Relaxed surfaces of ZrTaSi4 (F222)

Miller indices refer to the conventional cell with roughly a = 8.4 Å, b = 4.9 Å, c = 8.9 Å. A slab's termination, or an adsorbate's site, needn't be the most stable one. Unless it was free, the lattice is the bulk crystal's, which may come from another functional.

A (001) slab (8 Si, 2 Ta and 2 Zr atoms), relaxed in r2SCAN with the first 6 atoms held:
12
Lattice="4.9216 0 0 -2.4366 4.2761 0 0 0 21.5808" pbc="T T F"
Si -0.18 1.376 6.206
Si 2.665 2.9 6.206
Ta 2.461 0 6.414
Si 3.804 0.649 8.444
Zr 1.242 2.138 8.444
Si -1.319 3.627 8.444
Si 1.314 0.668 10.697
Ta -1.218 2.138 10.651
Si 1.171 3.608 10.697
Si 2.4 1.433 12.798
Si 0.085 2.843 12.798
Zr 0 0 12.953

A (001) slab (8 Si, 2 Ta and 2 Zr atoms), relaxed in r2SCAN with the first 6 atoms held:
12
Lattice="4.9216 0 0 -2.4366 4.2761 0 0 0 21.5808" pbc="T T F"
Zr 0 0 6.18
Si 2.376 1.422 6.324
Si 0.109 2.854 6.324
Si 1.329 0.658 8.444
Ta -1.218 2.138 8.444
Si 1.156 3.618 8.444
Si 3.796 0.683 10.64
Si -1.311 3.593 10.64
Zr 1.242 2.138 10.737
Ta 2.461 0 12.679
Si -0.199 1.348 12.915
Si 2.684 2.929 12.915

A (001) slab with H added as an adsorbate (1 H, 24 Si, 6 Ta and 6 Zr atoms), relaxed in r2SCAN with the first 18 atoms held:
37
Lattice="-7.3583 4.2761 0 -0.0483 -8.5522 0 0 0 21.5808" pbc="T T F"
Zr -2.485 -4.276 6.18
Zr -4.922 0 6.18
Zr 0 0 6.18
Si -4.861 -5.698 6.324
Si -5.031 -2.854 6.324
Si -0.109 -2.854 6.324
Si -7.298 -1.422 6.324
Si -2.376 -1.422 6.324
Si -2.546 1.422 6.324
Ta -1.267 -6.414 8.444
Si -3.814 -4.934 8.444
Si -6.078 -3.618 8.444
Si -1.156 -3.618 8.444
Ta -3.703 -2.138 8.444
Si -6.25 -0.658 8.444
Si -1.329 -0.658 8.444
Si -3.593 0.658 8.444
Ta -6.14 2.138 8.444
Si -1.094 -7.817 10.64
Si -1.395 -4.993 10.642
Si -3.566 -3.643 10.568
Si -3.721 -0.647 10.556
Si -6.173 0.674 10.576
Zr -3.749 2.114 10.717
Si -6.23 3.612 10.656
Zr -6.068 -2.119 10.783
Zr -1.261 -2.126 10.898
Ta -2.395 0.107 12.64
Ta -4.734 -4.354 12.713
Ta -0.123 -4.359 12.711
Si -3.73 -2.069 12.678
H -1.073 -1.178 12.697
Si -4.962 0.173 12.657
Si -2.344 -5.791 12.83
Si -6.426 2.309 12.782
Si -0.183 -7.126 12.931
Si -2.375 -3.71 13.857

A (001) slab with H added as an adsorbate (1 H, 24 Si, 6 Ta and 6 Zr atoms), relaxed in r2SCAN with the first 18 atoms held:
37
Lattice="-7.3583 4.2761 0 -0.0483 -8.5522 0 0 0 21.5808" pbc="T T F"
Zr -2.485 -4.276 6.18
Zr -4.922 0 6.18
Zr 0 0 6.18
Si -4.861 -5.698 6.324
Si -5.031 -2.854 6.324
Si -0.109 -2.854 6.324
Si -7.298 -1.422 6.324
Si -2.376 -1.422 6.324
Si -2.546 1.422 6.324
Ta -1.267 -6.414 8.444
Si -3.814 -4.934 8.444
Si -6.078 -3.618 8.444
Si -1.156 -3.618 8.444
Ta -3.703 -2.138 8.444
Si -6.25 -0.658 8.444
Si -1.329 -0.658 8.444
Si -3.593 0.658 8.444
Ta -6.14 2.138 8.444
Si -1.153 -7.909 10.561
Si -1.28 -4.928 10.576
Si -3.695 -3.597 10.573
Si -3.808 -0.666 10.636
Zr -1.297 -2.161 10.721
Si -5.973 0.701 10.652
Si -6.271 3.545 10.653
Zr -3.648 -6.394 10.755
Zr -6.188 -2.168 10.856
Si -1.464 -6.232 12.696
Ta -4.995 -4.365 12.652
Si -2.489 -3.895 12.703
Ta -2.328 -0.032 12.667
Ta -7.292 0.084 12.68
Si -4.102 -1.858 12.802
Si -5.011 1.379 12.917
Si -7.215 2.745 12.893
Si -7.26 -3.526 13.578
H -7.192 -3.231 15.049

A (001) slab (24 Si, 6 Ta and 6 Zr atoms), relaxed in r2SCAN with the first 18 atoms held:
36
Lattice="-7.3583 4.2761 0 -0.0483 -8.5522 0 0 0 21.5808" pbc="T T F"
Zr -2.485 -4.276 6.18
Zr -4.922 0 6.18
Zr 0 0 6.18
Si -4.861 -5.698 6.324
Si -5.031 -2.854 6.324
Si -0.109 -2.854 6.324
Si -7.298 -1.422 6.324
Si -2.376 -1.422 6.324
Si -2.546 1.422 6.324
Ta -1.267 -6.414 8.444
Si -3.814 -4.934 8.444
Si -6.078 -3.618 8.444
Si -1.156 -3.618 8.444
Ta -3.703 -2.138 8.444
Si -6.25 -0.658 8.444
Si -1.329 -0.658 8.444
Si -3.593 0.658 8.444
Ta -6.14 2.138 8.444
Si -1.085 -7.822 10.607
Si -3.576 -3.661 10.585
Si -3.719 -0.652 10.558
Si -6.177 0.705 10.617
Si -1.375 -4.999 10.669
Zr -3.709 2.1 10.703
Si -6.191 3.554 10.688
Zr -6.058 -2.128 10.781
Zr -1.291 -2.139 10.787
Ta -2.331 0.038 12.605
Si -4.944 0.086 12.623
Ta -4.785 -4.387 12.729
Ta -0.149 -4.242 12.747
Si -3.573 -2.196 12.685
Si -2.332 -5.829 12.815
Si -0.147 -7.212 12.87
Si -7.006 2.801 12.895
Si -2.477 -3.902 14.079

A (001) slab with S added as an adsorbate (1 S, 24 Si, 6 Ta and 6 Zr atoms), relaxed in r2SCAN with the first 18 atoms held:
37
Lattice="-7.3583 4.2761 0 -0.0483 -8.5522 0 0 0 21.5808" pbc="T T F"
Si -0.228 -7.176 6.206
Si -2.305 -5.652 6.206
Si -2.665 -2.9 6.206
Si -4.742 -1.376 6.206
Si -5.102 1.376 6.206
Si -7.178 2.9 6.206
Ta -4.946 -4.276 6.414
Ta -0.024 -4.276 6.414
Ta -2.461 0 6.414
Si -1.368 -4.925 8.444
Si -3.602 -3.627 8.444
Zr -6.164 -2.138 8.444
Zr -1.242 -2.138 8.444
Si -3.804 -0.649 8.444
Si -6.039 0.649 8.444
Si -1.117 0.649 8.444
Zr -3.679 2.138 8.444
Si -6.241 3.627 8.444
Si -3.767 -4.915 10.636
Si -1.201 -3.637 10.636
Ta -1.278 -6.396 10.658
Si -6.1 -3.607 10.702
Ta -3.69 -2.156 10.659
Si -6.228 -0.67 10.703
Si -1.317 -0.66 10.701
Si -3.601 0.66 10.701
Ta -6.139 2.138 10.696
Si -4.859 -5.679 12.783
Si -5.002 -2.867 12.801
Si -0.107 -2.876 12.783
Si -7.328 -1.412 12.803
Si -2.396 -1.437 12.801
Si -2.52 1.438 12.803
Zr -2.484 -4.276 12.877
Zr -4.92 0.002 12.984
Zr -7.357 4.272 12.984
S -6.136 2.134 14.556

A (001) slab with S added as an adsorbate (1 S, 24 Si, 6 Ta and 6 Zr atoms), relaxed in r2SCAN with the first 18 atoms held:
37
Lattice="-7.3583 4.2761 0 -0.0483 -8.5522 0 0 0 21.5808" pbc="T T F"
Zr -2.485 -4.276 6.18
Zr -4.922 0 6.18
Zr 0 0 6.18
Si -4.861 -5.698 6.324
Si -5.031 -2.854 6.324
Si -0.109 -2.854 6.324
Si -7.298 -1.422 6.324
Si -2.376 -1.422 6.324
Si -2.546 1.422 6.324
Ta -1.267 -6.414 8.444
Si -3.814 -4.934 8.444
Si -6.078 -3.618 8.444
Si -1.156 -3.618 8.444
Ta -3.703 -2.138 8.444
Si -6.25 -0.658 8.444
Si -1.329 -0.658 8.444
Si -3.593 0.658 8.444
Ta -6.14 2.138 8.444
Si -6.276 -4.922 10.66
Si -1.387 -4.942 10.65
Si -3.588 -3.58 10.651
Zr -6.184 -2.13 10.705
Zr -1.223 -2.146 10.705
Si -3.818 -0.696 10.651
Si -1.13 0.646 10.66
Si -6.019 0.666 10.65
Zr -3.679 2.138 10.666
Ta -4.894 -4.331 12.707
Ta -0.024 -4.276 12.696
Ta -2.512 0.055 12.707
Si -0.571 -6.776 12.82
Si -6.836 2.5 12.82
Si -2.643 -2.882 12.866
Si -4.764 -1.394 12.866
Si -2.624 -5.636 13.052
Si -4.783 1.36 13.052
S 0 0 14.118

A (001) slab with S added as an adsorbate (1 S, 24 Si, 6 Ta and 6 Zr atoms), relaxed in r2SCAN with the first 18 atoms held:
37
Lattice="-7.3583 4.2761 0 -0.0483 -8.5522 0 0 0 21.5808" pbc="T T F"
Zr -2.485 -4.276 6.18
Zr -4.922 0 6.18
Zr 0 0 6.18
Si -4.861 -5.698 6.324
Si -5.031 -2.854 6.324
Si -0.109 -2.854 6.324
Si -7.298 -1.422 6.324
Si -2.376 -1.422 6.324
Si -2.546 1.422 6.324
Ta -1.267 -6.414 8.444
Si -3.814 -4.934 8.444
Si -6.078 -3.618 8.444
Si -1.156 -3.618 8.444
Ta -3.703 -2.138 8.444
Si -6.25 -0.658 8.444
Si -1.329 -0.658 8.444
Si -3.593 0.658 8.444
Ta -6.14 2.138 8.444
Si -1.151 -7.905 10.646
Si -1.254 -4.949 10.552
Si -3.766 -3.584 10.596
Si -3.787 -0.711 10.645
Si -5.99 0.744 10.638
Si -6.275 3.604 10.648
Zr -3.625 -6.425 10.723
Zr -1.283 -2.171 10.744
Zr -6.223 -2.118 10.756
Si -2.542 -4.415 12.523
Si -1.092 -6.496 12.732
Ta -2.477 -0.076 12.702
Ta -7.321 0.147 12.669
Ta -5.023 -4.186 12.779
Si -4.99 1.453 12.866
Si -7.072 2.9 12.922
Si -4.9 -1.164 12.999
Si -1.698 -2.318 13.626
S -5.113 -2.687 14.586

A (001) slab (24 Si, 6 Ta and 6 Zr atoms), relaxed in r2SCAN with the first 18 atoms held:
36
Lattice="-7.3583 4.2761 0 -0.0483 -8.5522 0 0 0 21.5808" pbc="T T F"
Zr -2.485 -4.276 6.18
Zr -4.922 0 6.18
Zr 0 0 6.18
Si -4.861 -5.698 6.324
Si -5.031 -2.854 6.324
Si -0.109 -2.854 6.324
Si -7.298 -1.422 6.324
Si -2.376 -1.422 6.324
Si -2.546 1.422 6.324
Ta -1.267 -6.414 8.444
Si -3.814 -4.934 8.444
Si -6.078 -3.618 8.444
Si -1.156 -3.618 8.444
Ta -3.703 -2.138 8.444
Si -6.25 -0.658 8.444
Si -1.329 -0.658 8.444
Si -3.593 0.658 8.444
Ta -6.14 2.138 8.444
Si -1.251 -4.953 10.557
Si -3.729 -3.564 10.579
Si -1.112 0.63 10.649
Si -5.981 0.728 10.617
Zr -3.64 -6.406 10.739
Zr -6.229 -2.133 10.723
Si -3.808 -0.735 10.692
Si -6.252 3.576 10.659
Zr -1.265 -2.171 10.77
Si -2.505 -4.38 12.552
Ta -4.983 -4.177 12.668
Ta -2.454 -0.116 12.734
Ta -7.277 0.086 12.672
Si -1.075 -6.523 12.754
Si -4.792 -1.424 12.892
Si -4.919 1.237 12.86
Si -6.926 2.801 12.963
Si -1.598 -2.35 13.669

A (311) slab (16 Si, 4 Ta and 4 Zr atoms), relaxed in r2SCAN with the first 12 atoms held:
24
Lattice="5.0361 0 0 -1.3934 7.7378 0 0 0 22.8969" pbc="T T F"
Zr 2.425 3.636 6.327
Si 3.604 6.187 6.369
Si 1.216 1.092 6.456
Si 3.66 1.318 6.883
Si -0.111 4.165 7.029
Ta 1.093 6.592 7.097
Si 1.214 2.51 8.619
Zr 0 0 8.725
Si 2.429 5.228 8.83
Si -0.09 5.489 9.226
Ta 3.732 2.969 9.317
Si 2.518 0.45 9.408
Zr 1.221 4.181 11.148
Si 2.437 6.721 11.079
Si -0.016 1.674 11.277
Si 2.511 1.915 11.616
Si 3.73 4.691 11.788
Ta -0.072 7.162 11.776
Zr 3.801 0.576 13.52
Si -0.036 3.096 13.563
Si 1.211 5.766 13.609
Ta 2.489 3.559 13.806
Si 3.69 5.965 14.018
Si 1.289 1.139 14.069

A (311) slab with H added as an adsorbate (1 H, 32 Si, 8 Ta and 8 Zr atoms), relaxed in r2SCAN with the first 24 atoms held:
49
Lattice="3.6428 7.7378 0 -6.4295 7.7378 0 0 0 22.8969" pbc="T T F"
Zr -2.611 3.636 6.327
Zr -4.004 11.373 6.327
Si -1.432 6.187 6.369
Si -2.826 13.925 6.369
Si -5.213 8.83 6.456
Si -0.177 8.83 6.456
Si -2.77 9.056 6.883
Si 2.266 9.056 6.883
Si -0.111 4.165 7.029
Si -1.504 11.902 7.029
Ta -3.943 6.592 7.097
Ta 1.093 6.592 7.097
Si -5.215 10.248 8.619
Si -0.179 10.248 8.619
Zr 0 0 8.725
Zr -1.393 7.738 8.725
Si -2.608 5.228 8.83
Si 2.429 5.228 8.83
Si -0.09 5.489 9.226
Si -1.483 13.226 9.226
Ta -1.304 2.969 9.317
Ta -2.697 10.707 9.317
Si -3.911 8.188 9.408
Si 1.125 8.188 9.408
Si -2.599 6.726 11.084
Si 2.427 6.73 11.08
Zr -0.179 11.92 11.137
Zr 1.23 4.182 11.168
Si 0.002 1.667 11.258
Si -1.407 9.423 11.266
Si -3.913 9.652 11.627
Si 1.15 9.666 11.593
Si -1.314 4.677 11.752
Ta -5.113 7.161 11.782
Ta -0.075 7.183 11.828
Si -2.694 12.449 11.79
Zr -2.598 8.31 13.534
Zr 2.429 8.319 13.517
Si -1.434 10.875 13.467
Si -0.024 3.099 13.605
Si -3.848 5.759 13.639
Si 1.225 5.779 13.658
Ta -2.533 3.563 13.781
Ta -3.941 11.313 13.814
Si -1.352 5.893 13.939
Si -0.077 8.955 14.038
Si -2.73 13.708 14.036
Si -5.106 8.884 14.067
H -1.117 8.375 15.085

A (311) slab with H added as an adsorbate (1 H, 32 Si, 8 Ta and 8 Zr atoms), relaxed in r2SCAN with the first 24 atoms held:
49
Lattice="3.6428 7.7378 0 -6.4295 7.7378 0 0 0 22.8969" pbc="T T F"
Zr -2.611 3.636 6.327
Zr -4.004 11.373 6.327
Si -1.432 6.187 6.369
Si -2.826 13.925 6.369
Si -5.213 8.83 6.456
Si -0.177 8.83 6.456
Si -2.77 9.056 6.883
Si 2.266 9.056 6.883
Si -0.111 4.165 7.029
Si -1.504 11.902 7.029
Ta -3.943 6.592 7.097
Ta 1.093 6.592 7.097
Si -5.215 10.248 8.619
Si -0.179 10.248 8.619
Zr 0 0 8.725
Zr -1.393 7.738 8.725
Si -2.608 5.228 8.83
Si 2.429 5.228 8.83
Si -0.09 5.489 9.226
Si -1.483 13.226 9.226
Ta -1.304 2.969 9.317
Ta -2.697 10.707 9.317
Si -3.911 8.188 9.408
Si 1.125 8.188 9.408
Si -2.596 6.714 11.062
Si 2.435 6.721 11.08
Zr -0.186 11.914 11.148
Si -0.016 1.64 11.234
Zr 1.204 4.17 11.172
Si -1.403 9.407 11.262
Si -3.92 9.653 11.636
Si 1.127 9.66 11.61
Ta -0.076 7.169 11.743
Si -1.321 4.691 11.766
Ta -5.097 7.14 11.769
Si -2.711 12.433 11.804
Zr -2.594 8.283 13.495
Zr 2.43 8.318 13.51
Si 0.004 3.048 13.61
Si -3.8 5.735 13.618
Si 1.261 5.817 13.596
Si -1.387 10.805 13.567
Ta -2.51 3.534 13.791
Ta -3.935 11.276 13.87
Si -1.264 5.948 14.009
Si -2.694 13.728 14.041
Si -5.101 8.769 14.063
Si -0.08 8.833 14.099
H 1 3.702 14.947

A (311) slab with H added as an adsorbate (1 H, 32 Si, 8 Ta and 8 Zr atoms), relaxed in r2SCAN with the first 24 atoms held:
49
Lattice="3.6428 7.7378 0 -6.4295 7.7378 0 0 0 22.8969" pbc="T T F"
Zr -2.611 3.636 6.327
Zr -4.004 11.373 6.327
Si -1.432 6.187 6.369
Si -2.826 13.925 6.369
Si -5.213 8.83 6.456
Si -0.177 8.83 6.456
Si -2.77 9.056 6.883
Si 2.266 9.056 6.883
Si -0.111 4.165 7.029
Si -1.504 11.902 7.029
Ta -3.943 6.592 7.097
Ta 1.093 6.592 7.097
Si -5.215 10.248 8.619
Si -0.179 10.248 8.619
Zr 0 0 8.725
Zr -1.393 7.738 8.725
Si -2.608 5.228 8.83
Si 2.429 5.228 8.83
Si -0.09 5.489 9.226
Si -1.483 13.226 9.226
Ta -1.304 2.969 9.317
Ta -2.697 10.707 9.317
Si -3.911 8.188 9.408
Si 1.125 8.188 9.408
Zr 1.236 4.19 11.119
Si -2.604 6.711 11.077
Si 2.442 6.731 11.096
Zr -0.164 11.906 11.157
Si -0.013 1.659 11.255
Si -1.404 9.403 11.266
Si 1.125 9.642 11.636
Si -3.92 9.668 11.624
Ta -0.085 7.143 11.748
Si -1.297 4.674 11.792
Ta -5.1 7.168 11.797
Si -2.688 12.443 11.81
Si 0.012 3.14 13.35
Zr -2.652 8.291 13.503
Si -1.431 10.797 13.483
Si 1.188 5.784 13.633
Zr 2.394 8.404 13.616
Si -3.818 5.749 13.651
Ta -3.932 11.322 13.815
Ta -2.533 3.488 13.88
Si -1.332 5.953 14.04
Si -2.741 13.743 14.014
Si -0.169 8.755 14.052
Si -5.141 8.93 14.119
H -1.412 2.428 14.958

A (311) slab with S added as an adsorbate (1 S, 32 Si, 8 Ta and 8 Zr atoms), relaxed in r2SCAN with the first 24 atoms held:
49
Lattice="3.6428 7.7378 0 -6.4295 7.7378 0 0 0 22.8969" pbc="T T F"
Zr -2.611 3.636 6.327
Zr -4.004 11.373 6.327
Si -1.432 6.187 6.369
Si -2.826 13.925 6.369
Si -5.213 8.83 6.456
Si -0.177 8.83 6.456
Si -2.77 9.056 6.883
Si 2.266 9.056 6.883
Si -0.111 4.165 7.029
Si -1.504 11.902 7.029
Ta -3.943 6.592 7.097
Ta 1.093 6.592 7.097
Si -5.215 10.248 8.619
Si -0.179 10.248 8.619
Zr 0 0 8.725
Zr -1.393 7.738 8.725
Si -2.608 5.228 8.83
Si 2.429 5.228 8.83
Si -0.09 5.489 9.226
Si -1.483 13.226 9.226
Ta -1.304 2.969 9.317
Ta -2.697 10.707 9.317
Si -3.911 8.188 9.408
Si 1.125 8.188 9.408
Zr 1.227 4.178 11.149
Si -2.598 6.714 11.071
Si 2.438 6.718 11.075
Zr -0.175 11.916 11.131
Si -0.016 1.667 11.264
Si -1.402 9.393 11.251
Si 1.111 9.66 11.604
Si -3.898 9.675 11.658
Si -1.308 4.696 11.779
Ta -5.099 7.156 11.813
Ta -0.063 7.16 11.768
Si -2.691 12.451 11.825
Si -1.411 10.833 13.383
Si -0.045 3.103 13.475
Zr 2.364 8.299 13.497
Si -3.831 5.714 13.6
Si 1.201 5.775 13.65
Zr -2.622 8.305 13.555
Ta -2.545 3.545 13.804
Ta -3.939 11.27 13.921
Si -1.316 5.968 14.001
Si -5.252 8.846 14.006
Si -0.123 8.876 14.114
Si -2.781 13.697 14.073
S -3.886 9.396 15.6

A (311) slab with S added as an adsorbate (1 S, 32 Si, 8 Ta and 8 Zr atoms), relaxed in r2SCAN with the first 24 atoms held:
49
Lattice="3.6428 7.7378 0 -6.4295 7.7378 0 0 0 22.8969" pbc="T T F"
Si -1.349 5.928 6.432
Si -5.146 8.816 6.386
Si -0.109 8.816 6.386
Si -2.742 13.665 6.432
Ta -2.554 3.514 6.611
Ta -3.947 11.251 6.611
Si -0.04 3.05 6.842
Si -1.433 10.788 6.842
Si -3.83 5.729 6.853
Si 1.206 5.729 6.853
Zr -2.63 8.263 6.934
Zr 2.406 8.263 6.934
Si -1.304 4.589 8.619
Si -2.697 12.327 8.619
Ta -5.126 7.109 8.71
Ta -0.09 7.109 8.71
Si -3.911 9.628 8.801
Si 1.125 9.628 8.801
Si 0 1.63 9.197
Si -1.393 9.367 9.197
Zr 1.214 4.139 9.303
Zr -0.179 11.877 9.303
Si -2.608 6.649 9.408
Si 2.429 6.649 9.408
Si -3.926 8.15 11.028
Si 1.108 8.153 11.025
Ta -1.316 2.906 11.159
Si -0.078 5.462 11.207
Ta -2.71 10.653 11.165
Si -1.473 13.175 11.229
Si -2.543 5.165 11.605
Si -3.966 12.894 11.636
Zr -1.412 7.719 11.711
Zr 3.62 7.712 11.731
Si -5.213 10.19 11.879
Si -0.167 10.192 11.874
Si -0.125 4.105 13.338
Ta -3.875 6.558 13.317
Ta 1.109 6.54 13.377
Si -1.483 11.833 13.406
Si -2.733 9.033 13.616
Si 2.292 9.066 13.572
Si -5.171 8.773 14.01
Si -0.173 8.783 13.985
Si -2.658 13.868 14.005
Zr -2.594 3.612 14.125
Si -1.411 6.158 14.081
Zr -4.024 11.372 14.146
S 2.318 5.864 15.574

A (311) slab with S added as an adsorbate (1 S, 32 Si, 8 Ta and 8 Zr atoms), relaxed in r2SCAN with the first 24 atoms held:
49
Lattice="3.6428 7.7378 0 -6.4295 7.7378 0 0 0 22.8969" pbc="T T F"
Zr -2.611 3.636 6.327
Zr -4.004 11.373 6.327
Si -1.432 6.187 6.369
Si -2.826 13.925 6.369
Si -5.213 8.83 6.456
Si -0.177 8.83 6.456
Si -2.77 9.056 6.883
Si 2.266 9.056 6.883
Si -0.111 4.165 7.029
Si -1.504 11.902 7.029
Ta -3.943 6.592 7.097
Ta 1.093 6.592 7.097
Si -5.215 10.248 8.619
Si -0.179 10.248 8.619
Zr 0 0 8.725
Zr -1.393 7.738 8.725
Si -2.608 5.228 8.83
Si 2.429 5.228 8.83
Si -0.09 5.489 9.226
Si -1.483 13.226 9.226
Ta -1.304 2.969 9.317
Ta -2.697 10.707 9.317
Si -3.911 8.188 9.408
Si 1.125 8.188 9.408
Zr 1.207 4.174 11.144
Si -2.587 6.72 11.077
Si 2.422 6.711 11.086
Zr -0.175 11.932 11.147
Si -0.02 1.657 11.274
Si -1.416 9.429 11.286
Si -3.93 9.632 11.635
Si 1.101 9.665 11.621
Ta -5.109 7.132 11.668
Si -1.295 4.688 11.827
Ta -0.083 7.168 11.789
Si -2.708 12.413 11.799
Si -0.022 3.012 13.473
Zr -2.627 8.329 13.537
Zr 2.384 8.315 13.518
Si -1.426 10.85 13.464
Si 1.226 5.779 13.596
Si -3.854 5.821 13.662
Ta -2.548 3.561 13.833
Si -1.349 5.968 14.028
Si -2.63 13.807 13.966
Si -5.157 8.57 14.077
Si -0.109 8.909 14.099
Ta -3.95 11.288 14.085
S -3.888 11.21 16.272

A (111) slab (24 Si, 6 Ta and 6 Zr atoms), relaxed in r2SCAN with the first 19 atoms held:
36
Lattice="5.0361 0 0 2.4285 9.539 0 0 0 26.5318" pbc="T T F"
Si 2.188 4.036 5.867
Si 3.92 5.232 6.893
Si 2.595 0.465 6.981
Si 1.049 2.337 7.099
Si 2.307 7.011 7.504
Ta 3.666 2.794 7.903
Ta 4.865 7.577 7.913
Zr 5.011 0.005 8.57
Zr 6.186 4.744 8.598
Si 2.523 0.742 9.321
Si 3.675 5.506 9.285
Si 5.036 2.644 10.094
Si 6.25 7.413 10.094
Si 2.518 3.067 10.308
Si 3.732 7.836 10.308
Si 3.822 0.18 11.261
Si 5.036 4.949 11.261
Ta 1.304 0.925 11.639
Ta 2.518 5.695 11.639
Zr 3.82 2.815 12.591
Zr 5.038 7.57 12.606
Si 1.293 3.58 12.981
Si 2.521 8.303 12.99
Si 2.599 0.686 13.934
Si 3.819 5.472 13.987
Si 5.131 1.112 14.151
Si 6.341 5.893 14.218
Si 2.626 3 15.047
Si 3.809 7.808 15.265
Ta 6.33 8.523 15.379
Ta 5.144 3.712 15.474
Zr 1.389 0.777 16.431
Zr 2.633 5.611 16.511
Si 3.939 1.488 16.637
Si 5.157 6.434 16.71
Si 2.24 3.15 17.431

A (111) slab (24 Si, 6 Ta and 6 Zr atoms), relaxed in r2SCAN with the first 17 atoms held:
36
Lattice="5.0361 0 0 2.4285 9.539 0 0 0 26.5318" pbc="T T F"
Si 2.236 3.158 6.606
Si 3.938 1.493 7.399
Si 5.15 6.428 7.359
Zr 1.388 0.78 7.603
Zr 2.624 5.613 7.558
Ta 5.139 3.723 8.574
Ta 6.327 8.522 8.664
Si 3.804 7.815 8.785
Si 2.622 3.008 8.986
Si 5.126 1.121 9.88
Si 6.34 5.89 9.88
Si 2.608 0.698 10.094
Si 3.822 5.467 10.094
Si 1.304 3.553 11.063
Si 2.518 8.323 11.063
Zr 3.822 2.824 11.432
Zr 5.036 7.593 11.432
Ta 1.303 0.94 12.393
Ta 2.522 5.717 12.369
Si 3.862 0.158 12.784
Si 5.066 4.946 12.778
Si 2.465 3.094 13.75
Si 3.702 7.869 13.753
Si 5.03 2.626 13.965
Si 6.25 7.422 13.953
Si 2.529 0.758 14.703
Si 3.671 5.521 14.737
Zr 5.005 0.021 15.482
Zr 6.175 4.76 15.453
Ta 3.65 2.808 16.135
Ta 4.854 7.589 16.124
Si 2.297 7.027 16.537
Si 2.576 0.483 17.048
Si 1.029 2.356 16.956
Si 3.9 5.247 17.137
Si 2.185 4.044 18.179

A (111) slab with H added as an adsorbate (1 H, 48 Si, 12 Ta and 12 Zr atoms), relaxed in r2SCAN with the first 34 atoms held:
73
Lattice="-2.6076 9.539 0 -10.0722 0 0 0 0 26.5318" pbc="T T F"
Si -7.837 3.158 6.606
Si -2.801 3.158 6.606
Si -6.134 1.493 7.399
Si -1.098 1.493 7.399
Si -9.959 6.428 7.359
Si -4.922 6.428 7.359
Zr -8.685 0.78 7.603
Zr -3.649 0.78 7.603
Zr -7.448 5.613 7.558
Zr -2.412 5.613 7.558
Ta -9.97 3.723 8.574
Ta -4.933 3.723 8.574
Ta -8.781 8.522 8.664
Ta -3.745 8.522 8.664
Si -11.304 7.815 8.785
Si -6.268 7.815 8.785
Si -7.45 3.008 8.986
Si -2.414 3.008 8.986
Si -9.983 1.121 9.88
Si -4.947 1.121 9.88
Si -8.768 5.89 9.88
Si -3.732 5.89 9.88
Si -7.465 0.698 10.094
Si -2.429 0.698 10.094
Si -11.286 5.467 10.094
Si -6.25 5.467 10.094
Si -8.768 3.553 11.063
Si -3.732 3.553 11.063
Si -7.554 8.323 11.063
Si -2.518 8.323 11.063
Zr -6.25 2.824 11.432
Zr -1.214 2.824 11.432
Zr -10.072 7.593 11.432
Zr -5.036 7.593 11.432
Ta -3.728 0.931 12.397
Ta -8.754 0.954 12.395
Ta -7.549 5.707 12.378
Ta -2.52 5.718 12.359
Si -6.206 0.155 12.796
Si -1.166 0.16 12.778
Si -10.053 4.94 12.762
Si -5.032 4.959 12.8
Si -7.593 3.131 13.745
Si -11.398 7.909 13.73
Si -2.532 3.024 13.756
Si -6.36 7.837 13.77
Si -5.058 2.653 13.942
Si -10.076 2.615 13.967
Si -8.844 7.393 13.953
Si -3.814 7.412 13.959
Si -2.525 0.707 14.72
Si -7.535 0.769 14.743
Si -11.391 5.597 14.7
Si -6.402 5.469 14.949
Zr -3.813 4.736 15.344
Zr -0.011 0.009 15.443
Zr -8.953 4.749 15.47
Zr -7.694 9.502 15.542
Ta -1.389 2.77 16.149
Ta -10.212 7.629 16.094
Ta -5.158 7.578 16.139
Ta -6.406 2.903 16.176
Si -2.699 7.08 16.566
Si -9.002 2.288 16.724
Si -7.704 6.861 16.682
Si -3.982 2.257 16.898
Si -2.41 0.447 17.084
Si -7.511 0.493 17.102
Si -11.372 5.241 17.111
Si -5.136 5.329 17.572
Si -7.37 4.713 17.869
Si -3.175 4.07 18.146
H -7.922 4.522 19.238

A (111) slab with H added as an adsorbate (1 H, 48 Si, 12 Ta and 12 Zr atoms), relaxed in r2SCAN with the first 34 atoms held:
73
Lattice="-2.6076 9.539 0 -10.0722 0 0 0 0 26.5318" pbc="T T F"
Si -7.837 3.158 6.606
Si -2.801 3.158 6.606
Si -6.134 1.493 7.399
Si -1.098 1.493 7.399
Si -9.959 6.428 7.359
Si -4.922 6.428 7.359
Zr -8.685 0.78 7.603
Zr -3.649 0.78 7.603
Zr -7.448 5.613 7.558
Zr -2.412 5.613 7.558
Ta -9.97 3.723 8.574
Ta -4.933 3.723 8.574
Ta -8.781 8.522 8.664
Ta -3.745 8.522 8.664
Si -11.304 7.815 8.785
Si -6.268 7.815 8.785
Si -7.45 3.008 8.986
Si -2.414 3.008 8.986
Si -9.983 1.121 9.88
Si -4.947 1.121 9.88
Si -8.768 5.89 9.88
Si -3.732 5.89 9.88
Si -7.465 0.698 10.094
Si -2.429 0.698 10.094
Si -11.286 5.467 10.094
Si -6.25 5.467 10.094
Si -8.768 3.553 11.063
Si -3.732 3.553 11.063
Si -7.554 8.323 11.063
Si -2.518 8.323 11.063
Zr -6.25 2.824 11.432
Zr -1.214 2.824 11.432
Zr -10.072 7.593 11.432
Zr -5.036 7.593 11.432
Ta -3.733 0.929 12.396
Ta -8.757 0.953 12.398
Ta -7.546 5.704 12.373
Ta -2.516 5.709 12.365
Si -6.212 0.149 12.798
Si -1.169 0.157 12.773
Si -10.044 4.949 12.774
Si -5.033 4.969 12.803
Si -2.546 3.043 13.741
Si -11.394 7.88 13.738
Si -7.612 3.141 13.757
Si -6.367 7.831 13.763
Si -10.071 2.619 13.971
Si -5.038 2.623 13.951
Si -8.842 7.389 13.951
Si -3.813 7.408 13.955
Si -2.517 0.724 14.712
Si -7.553 0.774 14.743
Si -11.387 5.548 14.73
Si -6.399 5.449 14.944
Zr -3.823 4.741 15.348
Zr -2.63 9.536 15.424
Zr -5.083 0.006 15.509
Zr -8.947 4.732 15.572
Ta -1.402 2.803 16.131
Ta -10.223 7.601 16.093
Ta -5.188 7.604 16.124
Ta -6.413 2.89 16.217
Si -7.693 6.98 16.538
Si -2.73 7.082 16.56
Si -9.047 2.23 16.7
Si -3.972 2.306 16.941
Si -7.551 0.457 17.09
Si -2.426 0.479 17.073
Si -11.401 5.25 17.164
Si -5.308 5.334 17.498
H -6.71 2.987 18.124
Si -7.4 4.475 18.107
Si -3.24 4.178 18.162
